Relaxed structures from a DFT study of cyclo[CH(CH2CH3)CH2CH2CH2CH2] adsorbed on Si-terminated IrSi(011) (axes b < a < c)

They can include metastable forms and reference structures, such as a clean host or a free molecule. Learned potentials proposed many of the starting structures, and made any amorphous part.

A slab (C7H14Ir48Si48), relaxed in rev-vdW-DF2 with the first 48 atoms held:
117
Lattice="13.176 0 0 -5.5698 11.9409 0 0 0 25" pbc="T T F"
Si 6.923 2.416 6
Si -0.296 2.818 6
Si 2.237 5.401 6
Si 8.194 5.803 6
Si -2.449 8.386 6
Si 3.507 8.788 6
Si 6.04 11.371 6
Si -1.179 11.774 6
Ir 0.398 0.6 6.788
Ir 4.62 2.107 6.788
Ir 8.888 3.585 6.788
Ir -0.066 5.092 6.788
Ir 4.201 6.571 6.788
Ir 8.423 8.078 6.788
Ir -0.485 9.556 6.788
Ir 3.737 11.063 6.788
Ir 6.696 0.194 7.05
Ir 10.963 1.672 7.05
Ir 2.009 3.179 7.05
Ir 6.277 4.657 7.05
Ir -2.677 6.164 7.05
Ir 1.59 7.643 7.05
Ir 5.812 9.15 7.05
Ir -3.096 10.628 7.05
Si 2.703 0.961 7.837
Si 8.66 1.364 7.837
Si 11.193 3.947 7.837
Si 3.973 4.349 7.837
Si 6.506 6.932 7.837
Si -0.713 7.334 7.837
Si 1.82 9.917 7.837
Si 7.777 10.319 7.837
Si 12.434 0.724 8.916
Si 5.215 1.126 8.916
Si 7.747 3.709 8.916
Si 0.528 4.111 8.916
Si 3.061 6.694 8.916
Si 9.018 7.096 8.916
Si -1.625 9.68 8.916
Si 4.331 10.082 8.916
Ir 10.131 0.415 9.704
Ir 1.222 1.894 9.704
Ir 5.444 3.401 9.704
Ir 9.712 4.879 9.704
Ir 0.758 6.386 9.704
Ir 5.025 7.864 9.704
Ir -3.929 9.371 9.704
Ir 0.339 10.849 9.704
Ir 7.523 1.502 9.908
Ir -1.376 2.979 9.915
Ir 2.839 4.49 9.912
Ir 7.115 5.965 9.911
Ir -1.847 7.477 9.91
Ir 2.428 8.948 9.913
Ir 6.643 10.461 9.914
Ir -2.259 11.935 9.914
Si -1.17 5.261 10.746
Si 4.82 5.64 10.747
Si 2.632 11.23 10.748
Si 3.516 2.275 10.751
Si 9.502 2.653 10.753
Si 7.318 8.246 10.751
Si 0.135 8.625 10.751
Si -4.552 11.61 10.753
Si 0.126 2.166 11.884
Si 6.16 2.523 11.882
Si 8.617 5.156 11.882
Si 1.472 5.512 11.883
Si 3.93 8.139 11.883
Si -3.216 8.498 11.883
Si -0.757 11.124 11.884
Si 5.276 11.479 11.883
Ir 6.868 0.313 12.596
Ir 10.997 1.875 12.608
Ir 2.181 3.297 12.599
Ir 6.31 4.862 12.591
Ir -2.502 6.287 12.59
Ir 1.626 7.847 12.603
Ir 5.984 9.268 12.603
Ir -3.061 10.833 12.605
Ir 4.22 1.372 12.817
Ir 8.396 2.915 12.825
Ir -0.465 4.356 12.812
Ir 3.706 5.895 12.814
Ir 8.022 7.341 12.818
Ir -0.98 8.882 12.817
Ir 3.334 10.326 12.814
Ir 7.51 11.865 12.82
Si 9.12 0.666 13.412
Si 1.884 1.085 13.421
Si 4.433 3.657 13.42
Si 10.384 4.073 13.405
Si -0.255 6.641 13.42
Si 5.684 7.055 13.413
Si 8.236 9.626 13.423
Si 0.999 10.041 13.42
H 7.758 3.06 15.282
H 8.153 5.533 15.4
H 10.181 4.203 15.728
H 10.723 1.941 16.012
H 8.568 0.901 16.066
H 5.856 5.115 16.342
C 7.763 2.927 16.39
C 7.999 5.508 16.497
H 6.269 6.839 16.452
H 6.715 2.796 16.696
C 8.659 1.744 16.776
C 10.1 2.317 16.841
C 9.94 3.847 16.761
C 6.542 5.834 16.814
H 8.654 6.293 16.915
C 8.455 4.146 17.018
H 10.62 4.402 17.424
H 8.357 1.347 17.759
H 10.604 2.017 17.771
H 6.356 5.813 17.9
H 8.282 4.11 18.114

A slab (C7H14Ir48Si48), relaxed in rev-vdW-DF2 with the first 48 atoms held:
117
Lattice="13.176 0 0 -5.5698 11.9409 0 0 0 25" pbc="T T F"
Si 6.923 2.416 6
Si -0.296 2.818 6
Si 2.237 5.401 6
Si 8.194 5.803 6
Si -2.449 8.386 6
Si 3.507 8.788 6
Si 6.04 11.371 6
Si -1.179 11.774 6
Ir 0.398 0.6 6.788
Ir 4.62 2.107 6.788
Ir 8.888 3.585 6.788
Ir -0.066 5.092 6.788
Ir 4.201 6.571 6.788
Ir 8.423 8.078 6.788
Ir -0.485 9.556 6.788
Ir 3.737 11.063 6.788
Ir 6.696 0.194 7.05
Ir 10.963 1.672 7.05
Ir 2.009 3.179 7.05
Ir 6.277 4.657 7.05
Ir -2.677 6.164 7.05
Ir 1.59 7.643 7.05
Ir 5.812 9.15 7.05
Ir -3.096 10.628 7.05
Si 2.703 0.961 7.837
Si 8.66 1.364 7.837
Si 11.193 3.947 7.837
Si 3.973 4.349 7.837
Si 6.506 6.932 7.837
Si -0.713 7.334 7.837
Si 1.82 9.917 7.837
Si 7.777 10.319 7.837
Si 12.434 0.724 8.916
Si 5.215 1.126 8.916
Si 7.747 3.709 8.916
Si 0.528 4.111 8.916
Si 3.061 6.694 8.916
Si 9.018 7.096 8.916
Si -1.625 9.68 8.916
Si 4.331 10.082 8.916
Ir 10.131 0.415 9.704
Ir 1.222 1.894 9.704
Ir 5.444 3.401 9.704
Ir 9.712 4.879 9.704
Ir 0.758 6.386 9.704
Ir 5.025 7.864 9.704
Ir -3.929 9.371 9.704
Ir 0.339 10.849 9.704
Ir 7.525 1.505 9.912
Ir -1.375 2.979 9.909
Ir 2.84 4.492 9.911
Ir 7.115 5.964 9.913
Ir -1.847 7.476 9.914
Ir 2.428 8.95 9.913
Ir 6.64 10.458 9.91
Ir -2.26 11.935 9.915
Si 3.517 2.275 10.747
Si 9.505 2.657 10.746
Si -1.172 5.26 10.752
Si 4.822 5.64 10.751
Si 7.319 8.245 10.75
Si 0.135 8.625 10.752
Si 2.633 11.23 10.751
Si -4.557 11.61 10.755
Si 0.127 2.17 11.88
Si 6.158 2.526 11.883
Si 8.617 5.154 11.884
Si 1.471 5.512 11.883
Si 3.931 8.14 11.884
Si -3.215 8.493 11.883
Si -0.756 11.122 11.884
Si 5.277 11.478 11.881
Ir 6.868 0.311 12.599
Ir 10.996 1.879 12.585
Ir 2.185 3.298 12.592
Ir 6.313 4.863 12.603
Ir -2.505 6.282 12.605
Ir 1.627 7.848 12.604
Ir 5.987 9.269 12.599
Ir -3.062 10.831 12.606
Ir 4.223 1.372 12.814
Ir 8.392 2.91 12.815
Ir -0.467 4.356 12.818
Ir 3.707 5.896 12.817
Ir 8.021 7.341 12.817
Ir -0.98 8.88 12.819
Ir 3.338 10.329 12.818
Ir 7.511 11.871 12.827
Si 9.119 0.673 13.416
Si 1.896 1.084 13.408
Si 4.433 3.657 13.421
Si 10.37 4.07 13.42
Si -0.254 6.643 13.421
Si 5.686 7.056 13.421
Si 8.24 9.623 13.42
Si 1.001 10.04 13.421
H -0.113 2.459 15.239
H 6.568 11.921 15.175
H 1.277 4.575 15.523
H 1.818 1.335 15.932
H 10.89 1.895 16.108
C 12.129 0.072 16.286
C -0.129 2.296 16.337
H -4.615 11.077 16.294
C 1.218 4.448 16.617
C 1.018 1.317 16.701
C 11.766 1.51 16.655
H -0.934 4.255 16.735
H 5.856 11.252 16.659
C -5.189 11.852 16.828
H 2.134 3.926 16.934
C -0.037 3.666 17.005
H 1.229 5.449 17.074
H 1.513 1.619 17.639
H 11.54 1.577 17.736
H -5.225 11.547 17.886
H -0.075 3.533 18.102

A slab (C7H14Ir48Si48), relaxed in rev-vdW-DF2 with the first 48 atoms held:
117
Lattice="13.176 0 0 -5.5698 11.9409 0 0 0 25" pbc="T T F"
Si 6.923 2.416 6
Si -0.296 2.818 6
Si 2.237 5.401 6
Si 8.194 5.803 6
Si -2.449 8.386 6
Si 3.507 8.788 6
Si 6.04 11.371 6
Si -1.179 11.774 6
Ir 0.398 0.6 6.788
Ir 4.62 2.107 6.788
Ir 8.888 3.585 6.788
Ir -0.066 5.092 6.788
Ir 4.201 6.571 6.788
Ir 8.423 8.078 6.788
Ir -0.485 9.556 6.788
Ir 3.737 11.063 6.788
Ir 6.696 0.194 7.05
Ir 10.963 1.672 7.05
Ir 2.009 3.179 7.05
Ir 6.277 4.657 7.05
Ir -2.677 6.164 7.05
Ir 1.59 7.643 7.05
Ir 5.812 9.15 7.05
Ir -3.096 10.628 7.05
Si 2.703 0.961 7.837
Si 8.66 1.364 7.837
Si 11.193 3.947 7.837
Si 3.973 4.349 7.837
Si 6.506 6.932 7.837
Si -0.713 7.334 7.837
Si 1.82 9.917 7.837
Si 7.777 10.319 7.837
Si 12.434 0.724 8.916
Si 5.215 1.126 8.916
Si 7.747 3.709 8.916
Si 0.528 4.111 8.916
Si 3.061 6.694 8.916
Si 9.018 7.096 8.916
Si -1.625 9.68 8.916
Si 4.331 10.082 8.916
Ir 10.131 0.415 9.704
Ir 1.222 1.894 9.704
Ir 5.444 3.401 9.704
Ir 9.712 4.879 9.704
Ir 0.758 6.386 9.704
Ir 5.025 7.864 9.704
Ir -3.929 9.371 9.704
Ir 0.339 10.849 9.704
Ir 7.526 1.507 9.91
Ir -1.376 2.979 9.914
Ir 2.84 4.489 9.915
Ir 7.115 5.965 9.911
Ir -1.848 7.475 9.912
Ir 2.428 8.949 9.911
Ir 6.641 10.461 9.913
Ir -2.261 11.93 9.908
Si 4.821 5.64 10.747
Si 0.132 8.626 10.744
Si 2.631 11.232 10.746
Si -4.553 11.611 10.748
Si 3.518 2.267 10.756
Si 9.507 2.655 10.752
Si -1.173 5.26 10.752
Si 7.318 8.245 10.75
Si 0.123 2.168 11.882
Si 6.157 2.523 11.883
Si 8.617 5.153 11.884
Si 1.466 5.502 11.883
Si 3.93 8.138 11.882
Si -3.22 8.493 11.883
Si -0.761 11.128 11.882
Si 5.272 11.48 11.883
Ir 6.869 0.31 12.591
Ir 10.996 1.876 12.604
Ir 2.177 3.292 12.605
Ir 6.311 4.865 12.597
Ir -2.508 6.283 12.604
Ir 1.621 7.842 12.588
Ir 5.981 9.267 12.601
Ir -3.063 10.834 12.597
Ir 4.22 1.377 12.834
Ir 8.389 2.909 12.818
Ir -0.471 4.356 12.818
Ir 3.702 5.896 12.812
Ir 8.02 7.343 12.817
Ir -0.984 8.88 12.809
Ir 3.334 10.324 12.812
Ir 7.505 11.862 12.814
Si 9.118 0.667 13.42
Si 1.873 1.084 13.418
Si 4.426 3.668 13.404
Si 10.368 4.069 13.421
Si -0.255 6.642 13.421
Si 5.683 7.054 13.42
Si 8.234 9.626 13.421
Si 1.002 10.032 13.404
H 4.747 0.702 15.189
H 6.521 2.428 15.544
H 0.86 10.103 15.723
H -1.508 10.376 15.804
H 7.425 0.233 15.933
C 4.576 0.527 16.278
H 4.288 3.385 16.269
H 3.619 1.007 16.536
H 5.6 4.556 16.529
C 6.247 2.472 16.616
C -0.975 10.965 16.569
C 0.525 10.604 16.662
C 5.214 3.574 16.841
C 1.284 11.934 16.849
C 5.781 1.084 17.05
H 7.176 2.728 17.155
H 0.731 9.872 17.457
H -1.47 10.766 17.534
H 2.009 11.901 17.677
H 4.927 3.644 17.902
H 5.507 1.12 18.124

A slab (C7H14Ir48Si48), relaxed in rev-vdW-DF2 with the first 48 atoms held:
117
Lattice="13.176 0 0 -5.5698 11.9409 0 0 0 25" pbc="T T F"
Si 6.923 2.416 6
Si -0.296 2.818 6
Si 2.237 5.401 6
Si 8.194 5.803 6
Si -2.449 8.386 6
Si 3.507 8.788 6
Si 6.04 11.371 6
Si -1.179 11.774 6
Ir 0.398 0.6 6.788
Ir 4.62 2.107 6.788
Ir 8.888 3.585 6.788
Ir -0.066 5.092 6.788
Ir 4.201 6.571 6.788
Ir 8.423 8.078 6.788
Ir -0.485 9.556 6.788
Ir 3.737 11.063 6.788
Ir 6.696 0.194 7.05
Ir 10.963 1.672 7.05
Ir 2.009 3.179 7.05
Ir 6.277 4.657 7.05
Ir -2.677 6.164 7.05
Ir 1.59 7.643 7.05
Ir 5.812 9.15 7.05
Ir -3.096 10.628 7.05
Si 2.703 0.961 7.837
Si 8.66 1.364 7.837
Si 11.193 3.947 7.837
Si 3.973 4.349 7.837
Si 6.506 6.932 7.837
Si -0.713 7.334 7.837
Si 1.82 9.917 7.837
Si 7.777 10.319 7.837
Si 12.434 0.724 8.916
Si 5.215 1.126 8.916
Si 7.747 3.709 8.916
Si 0.528 4.111 8.916
Si 3.061 6.694 8.916
Si 9.018 7.096 8.916
Si -1.625 9.68 8.916
Si 4.331 10.082 8.916
Ir 10.131 0.415 9.704
Ir 1.222 1.894 9.704
Ir 5.444 3.401 9.704
Ir 9.712 4.879 9.704
Ir 0.758 6.386 9.704
Ir 5.025 7.864 9.704
Ir -3.929 9.371 9.704
Ir 0.339 10.849 9.704
Ir 7.526 1.505 9.914
Ir -1.374 2.98 9.913
Ir 2.84 4.492 9.913
Ir 7.114 5.963 9.913
Ir -1.846 7.476 9.913
Ir 2.427 8.947 9.912
Ir 6.641 10.46 9.907
Ir -2.26 11.935 9.915
Si 9.508 2.655 10.749
Si 7.321 8.244 10.744
Si 3.515 2.276 10.751
Si -1.171 5.261 10.751
Si 4.821 5.64 10.753
Si 0.135 8.625 10.753
Si 2.632 11.229 10.752
Si -4.559 11.612 10.757
Si 0.13 2.169 11.884
Si 6.159 2.527 11.883
Si 8.619 5.155 11.882
Si 1.473 5.513 11.884
Si 3.928 8.14 11.883
Si -3.21 8.494 11.881
Si -0.755 11.125 11.883
Si 5.277 11.483 11.879
Ir 6.868 0.314 12.604
Ir 10.998 1.881 12.596
Ir 2.183 3.299 12.602
Ir 6.313 4.865 12.603
Ir -2.504 6.284 12.604
Ir 1.627 7.85 12.607
Ir 5.987 9.268 12.583
Ir -3.061 10.834 12.603
Ir 4.223 1.374 12.816
Ir 8.393 2.913 12.816
Ir -0.466 4.359 12.816
Ir 3.707 5.899 12.821
Ir 8.021 7.341 12.812
Ir -0.979 8.882 12.82
Ir 3.34 10.333 12.819
Ir 7.508 11.868 12.834
Si 9.119 0.679 13.415
Si 1.893 1.085 13.419
Si 4.434 3.659 13.419
Si 10.372 4.073 13.419
Si -0.252 6.643 13.423
Si 5.688 7.059 13.422
Si 8.241 9.621 13.408
Si 1.001 10.043 13.423
H 6.851 11.735 15.151
H 4.705 10.153 15.349
H -0.439 2.342 15.362
H 7.988 9.807 15.847
H 10.372 0.52 16.197
H 6.093 8.424 16.28
C 6.855 11.647 16.273
H 1.169 0.668 16.431
C 4.888 10.264 16.436
C -0.335 2.227 16.454
C 7.332 10.226 16.641
C 5.386 11.683 16.718
C 0.141 0.821 16.813
H 0.373 2.993 16.804
H 11.859 2.446 16.901
C 6.065 9.365 16.855
H 3.949 10.014 16.951
H 7.962 10.252 17.546
H 5.331 11.905 17.802
H 0.211 0.715 17.911
H 5.972 9.085 17.916

A slab (C7H14Ir48Si48), relaxed in rev-vdW-DF2 with the first 48 atoms held:
117
Lattice="13.176 0 0 -5.5698 11.9409 0 0 0 25" pbc="T T F"
Si 6.923 2.416 6
Si -0.296 2.818 6
Si 2.237 5.401 6
Si 8.194 5.803 6
Si -2.449 8.386 6
Si 3.507 8.788 6
Si 6.04 11.371 6
Si -1.179 11.774 6
Ir 0.398 0.6 6.788
Ir 4.62 2.107 6.788
Ir 8.888 3.585 6.788
Ir -0.066 5.092 6.788
Ir 4.201 6.571 6.788
Ir 8.423 8.078 6.788
Ir -0.485 9.556 6.788
Ir 3.737 11.063 6.788
Ir 6.696 0.194 7.05
Ir 10.963 1.672 7.05
Ir 2.009 3.179 7.05
Ir 6.277 4.657 7.05
Ir -2.677 6.164 7.05
Ir 1.59 7.643 7.05
Ir 5.812 9.15 7.05
Ir -3.096 10.628 7.05
Si 2.703 0.961 7.837
Si 8.66 1.364 7.837
Si 11.193 3.947 7.837
Si 3.973 4.349 7.837
Si 6.506 6.932 7.837
Si -0.713 7.334 7.837
Si 1.82 9.917 7.837
Si 7.777 10.319 7.837
Si 12.434 0.724 8.916
Si 5.215 1.126 8.916
Si 7.747 3.709 8.916
Si 0.528 4.111 8.916
Si 3.061 6.694 8.916
Si 9.018 7.096 8.916
Si -1.625 9.68 8.916
Si 4.331 10.082 8.916
Ir 10.131 0.415 9.704
Ir 1.222 1.894 9.704
Ir 5.444 3.401 9.704
Ir 9.712 4.879 9.704
Ir 0.758 6.386 9.704
Ir 5.025 7.864 9.704
Ir -3.929 9.371 9.704
Ir 0.339 10.849 9.704
Ir 7.526 1.505 9.914
Ir -1.377 2.974 9.909
Ir 2.84 4.49 9.911
Ir 7.113 5.964 9.914
Ir -1.848 7.476 9.913
Ir 2.429 8.951 9.907
Ir 6.643 10.461 9.914
Ir -2.258 11.934 9.912
Si 3.516 2.274 10.748
Si -1.173 5.256 10.742
Si 0.134 8.628 10.741
Si -4.552 11.61 10.75
Si 9.507 2.654 10.751
Si 4.819 5.64 10.752
Si 7.316 8.246 10.751
Si 2.631 11.231 10.751
Si 0.124 2.162 11.882
Si 6.155 2.52 11.884
Si 8.609 5.148 11.883
Si 1.471 5.503 11.883
Si 3.933 8.137 11.882
Si -3.224 8.489 11.883
Si -0.756 11.123 11.884
Si 5.271 11.478 11.885
Ir 6.863 0.307 12.605
Ir 10.996 1.876 12.602
Ir 2.179 3.292 12.595
Ir 6.307 4.859 12.602
Ir -2.513 6.274 12.593
Ir 1.624 7.851 12.576
Ir 5.981 9.266 12.606
Ir -3.063 10.828 12.598
Ir 4.216 1.369 12.815
Ir 8.388 2.906 12.816
Ir -0.472 4.353 12.805
Ir 3.7 5.893 12.823
Ir 8.017 7.338 12.816
Ir -0.989 8.876 12.805
Ir 3.333 10.324 12.815
Ir 7.508 11.862 12.817
Si 9.117 0.666 13.417
Si 1.881 1.079 13.419
Si 4.43 3.652 13.418
Si 10.364 4.069 13.423
Si -0.264 6.645 13.387
Si 5.682 7.053 13.423
Si 8.234 9.623 13.422
Si 0.996 10.03 13.421
H 0.071 6.466 15.336
H -0.051 3.842 15.371
H 2.311 6.023 15.512
H -1.519 8.373 15.832
H 2.281 3.677 15.985
C 0.355 6.355 16.436
C 0.151 3.964 16.457
C 1.787 5.784 16.456
H -1.59 5.323 16.613
H 0.917 8.422 16.557
C 1.644 4.257 16.669
C -1.221 8.315 16.893
H -0.193 3.043 16.951
C -0.547 5.232 16.956
C 0.188 7.742 17.036
H 2.372 6.256 17.262
H -1.282 9.332 17.307
H -1.966 7.693 17.413
H 1.936 3.986 17.697
H -0.559 5.258 18.063
H 0.476 7.692 18.103
